Relaxed structures: In0.875Ga0.125P/In0.5625Ga0.4375P on In0.875Ga0.125P(001)

Each layer is strained to the substrate's lattice, and an alloy is one quasirandom cell.

Bulk In0.5625Ga0.4375P, strained in its (001) plane (7 Ga, 9 In and 16 P atoms), relaxed in r2SCAN+rVV10:
32
Lattice="8.2434 0 0 0 8.2434 0 0 0 11.0751" pbc="T T T"
Ga 4.164 4.16 0.741
In 8.21 4.153 0.741
In 4.159 8.207 0.751
In 8.203 8.198 0.754
P 2.162 4.231 2.047
P 6.089 4.123 2.16
P 2.06 8.131 2.193
P 6.179 0.003 2.305
In 2.078 2.113 3.486
Ga 6.162 2.118 3.507
Ga 2.079 6.125 3.469
Ga 6.163 6.13 3.489
P 0 6.072 4.734
P 8.133 2.17 4.843
P 4.12 6.087 4.764
P 4.229 2.16 4.875
Ga 4.156 4.161 6.166
Ga 8.207 4.159 6.159
In 4.155 8.209 6.181
In 8.202 8.207 6.176
P 2.061 4.125 7.388
P 6.181 4.232 7.504
P 2.067 0.006 7.587
P 6.167 8.135 7.703
In 2.083 2.124 8.972
In 6.163 2.117 8.977
In 2.082 6.127 8.966
Ga 6.168 6.128 8.97
P 8.136 6.166 10.294
P 0.003 2.062 10.412
P 4.236 6.071 10.382
P 4.123 2.173 10.501

A superlattice of the two layers (14 Ga, 34 In and 48 P atoms), relaxed in r2SCAN:
96
Lattice="8.2434 0 0 0 8.2434 0 0 0 34.0955" pbc="T T T"
Ga 4.133 4.13 0.717
In 8.231 4.132 0.705
In 4.132 8.227 0.719
In 8.23 8.224 0.655
P 2.158 4.107 2.08
P 6.084 4.135 2.098
P 2.043 0.013 2.154
P 6.198 8.23 2.171
In 2.075 2.077 3.643
In 6.169 2.077 3.605
In 2.074 6.165 3.591
In 6.168 6.165 3.624
P 4.143 2.058 5.135
P 8.222 2.068 5.112
P 0.005 6.171 5.075
P 4.114 6.184 5.098
In 4.144 4.141 6.593
In 8.221 4.14 6.587
In 4.141 8.222 6.6
In 8.219 8.22 6.594
P 2.058 4.121 8.025
P 2.067 0 8.051
P 6.185 4.224 8.117
P 6.17 8.138 8.142
In 2.078 2.076 9.511
In 6.17 2.074 9.508
In 2.075 6.167 9.512
Ga 6.171 6.164 9.514
P 4.222 6.087 10.929
P 8.142 6.191 10.866
P 0.002 2.047 10.954
P 4.124 2.159 11.015
Ga 4.145 4.139 12.346
In 8.227 4.141 12.368
In 4.142 8.225 12.356
In 8.223 8.22 12.41
P 2.174 4.147 13.714
P 6.074 4.116 13.749
P 2.088 8.227 13.844
P 6.155 0.009 13.881
In 2.113 2.104 15.261
In 6.133 2.103 15.313
In 2.115 6.146 15.297
In 6.135 6.144 15.276
P 0.014 2.066 16.71
P 8.234 6.176 16.69
P 4.14 6.087 16.844
P 4.108 2.161 16.862
Ga 4.133 4.137 18.209
In 8.23 4.133 18.171
In 4.135 8.233 18.241
In 8.227 8.23 18.191
P 2.149 4.207 19.531
P 6.094 4.118 19.591
P 6.193 0.01 19.744
P 2.047 8.151 19.684
Ga 2.074 6.124 20.932
Ga 6.17 6.131 20.93
In 2.073 2.112 20.99
Ga 6.169 2.12 20.96
P 4.127 6.089 22.219
P 8.239 6.074 22.198
P 4.242 2.161 22.345
P 8.123 2.171 22.322
Ga 4.162 4.166 23.632
Ga 8.204 4.164 23.626
In 4.161 8.207 23.651
In 8.199 8.206 23.651
P 2.06 4.129 24.853
P 6.185 4.237 24.976
P 2.068 0.009 25.059
P 6.169 8.137 25.181
In 2.079 2.131 26.446
In 2.078 6.127 26.439
Ga 6.175 6.127 26.444
In 6.171 2.123 26.455
P 4.238 6.064 27.844
P 8.135 6.164 27.78
P 0.005 2.066 27.906
P 4.125 2.184 27.969
Ga 4.168 4.167 29.298
In 8.207 4.158 29.318
In 4.16 8.205 29.265
In 8.196 8.195 29.322
P 2.171 4.241 30.612
P 6.08 4.128 30.741
P 2.084 8.117 30.72
P 6.146 8.24 30.85
In 2.103 2.093 32.005
Ga 2.107 6.139 32.038
Ga 6.132 2.099 32.068
Ga 6.138 6.146 32.071
P 8.151 2.08 33.318
P 0.008 6.153 33.259
P 4.115 6.082 33.405
P 4.204 2.157 33.464
